Crystal record: NaPoS2 (I41/amd)

NaPoS2 was modelled from NaPoSe2 (I41/amd; itself a constructed crystal) by replacing Se by S.

Method
VASP relaxed the cell in r2SCAN, with PBE PAW potentials (Na_pv, S, Po_d), a 450 eV cutoff, Gaussian smearing of 0.1 eV. A copy was also relaxed with PBEsol (VASP) and the machine-learned potential PET-MAD-S 1.6.

Computing times, on virtual CPUs of a shared Intel Xeon server
Method | k-points | One run
r2SCAN (VASP) | 8×8×8 | 2.5 min on 4 CPUs
PBEsol (VASP) | 8×8×8 | 2 min on 2 CPUs
mTASK (VASP) | 8×8×8 | 3.6 min on 2 CPUs
MS2 (VASP) | 8×8×8 | 3.9 min on 2 CPUs
HSE06 (VASP) | 8×8×8 | 40 min on 16 CPUs
PET-MAD-S 1.6 | n/a | under 1 s on 1 CPU
One run is the wall time to compute the 8-atom cell from scratch, at fixed geometry with those k-points, plus any analysis of its bands, orbitals and charges, which differs between methods. HSE06 (VASP) takes its exact exchange from every second k-point along each axis.

The formation energy's elemental references include the S8 molecule. Spin-orbit coupling splits the 6p bands of Po by 2 eV or more, so the gaps, masses and densities of states of a method without it are rough. The density of states is a broadened average over interpolated bands, and can be 20% or more from the value at the Fermi level itself.

Properties
Formation energy (eV/atom): r2SCAN gives −0.615, PBEsol gives −0.551, PET-MAD-S 1.6 gives −0.632
Volume per atom (Å³): r2SCAN gives 23.78, PBEsol gives 23.34, PET-MAD-S 1.6 gives 23.97
Bulk modulus (GPa): PET-MAD-S 1.6 gives 49
Density of states within 0.4 eV of E_F (states/eV per atom): r2SCAN gives 0.21, PBEsol gives 0.22

It has no band gap in r2SCAN, and the states at the Fermi level are mainly Po p and S p. It has none in HSE06 either.

Stability
At 0 K, PET-MAD-S 1.6 finds no imaginary vibration in a supercell of 64 atoms.

Structure
The crystal is tetragonal (I41/amd). Its primitive cell in extended XYZ format, in Å:
8
Lattice="-2.8958 2.8958 5.6717 2.8958 -2.8958 5.6717 2.8958 2.8958 -5.6717" pbc="T T T"
Na 2.896 0 2.836
Na 0 0 5.672
S 0 0 8.618
S 0 2.896 5.561
S 0 2.896 0.11
S 0 0 2.726
Po 0 0 0
Po 0 2.896 2.836